Relaxed point defects in YPd2Si2 (I4/mmm)

Each is one defect in a periodic cell, named by the atoms that it adds and removes. Nearby atoms may have rearranged, and its site needn't be the most stable one. Unless it was free, the lattice is the bulk crystal's, which may come from another functional.

One interstitial H atom (HPd16Si16Y8), relaxed in PBEsol with the lattice free:
41
Lattice="-8.2052 0 0 0 -8.1899 0.0008 0 -0.001 9.9321" pbc="T T T"
H -2.051 -3.743 0.738
Si -6.154 -6.136 1.146
Si -2.051 -6.198 1.158
Si -6.154 -2.042 1.151
Si -2.051 -1.972 1.152
Pd -6.154 -8.18 2.48
Pd -2.051 -8.183 2.53
Pd -8.201 -6.136 2.464
Pd -4.106 -6.136 2.464
Pd -6.154 -4.088 2.476
Pd -2.051 -4.115 2.499
Pd -4.103 -2.036 2.46
Pd 0 -2.036 2.46
Si -8.194 -8.182 3.808
Si -4.113 -8.182 3.808
Si -8.195 -4.086 3.799
Si -4.112 -4.086 3.799
Y -6.154 -6.134 4.959
Y -2.051 -6.12 4.953
Y -6.154 -2.036 4.954
Y -2.051 -2.045 4.957
Si -4.102 -8.179 6.124
Si 0 -8.179 6.124
Si -4.099 -4.087 6.115
Si -0.003 -4.087 6.115
Pd -6.154 -8.184 7.439
Pd -2.051 -8.17 7.435
Pd -4.102 -6.13 7.446
Pd 0 -6.13 7.446
Pd -6.154 -4.09 7.426
Pd -2.051 -4.085 7.447
Pd -8.202 -2.041 7.439
Pd -4.105 -2.041 7.439
Si -2.051 -2.017 8.737
Si -6.154 -6.14 8.758
Si -2.051 -6.137 8.766
Si -6.154 -2.044 8.759
Y -8.179 -4.091 9.913
Y -4.128 -4.091 9.913
Y -8.203 -0.003 9.92
Y -4.105 -0.003 9.92
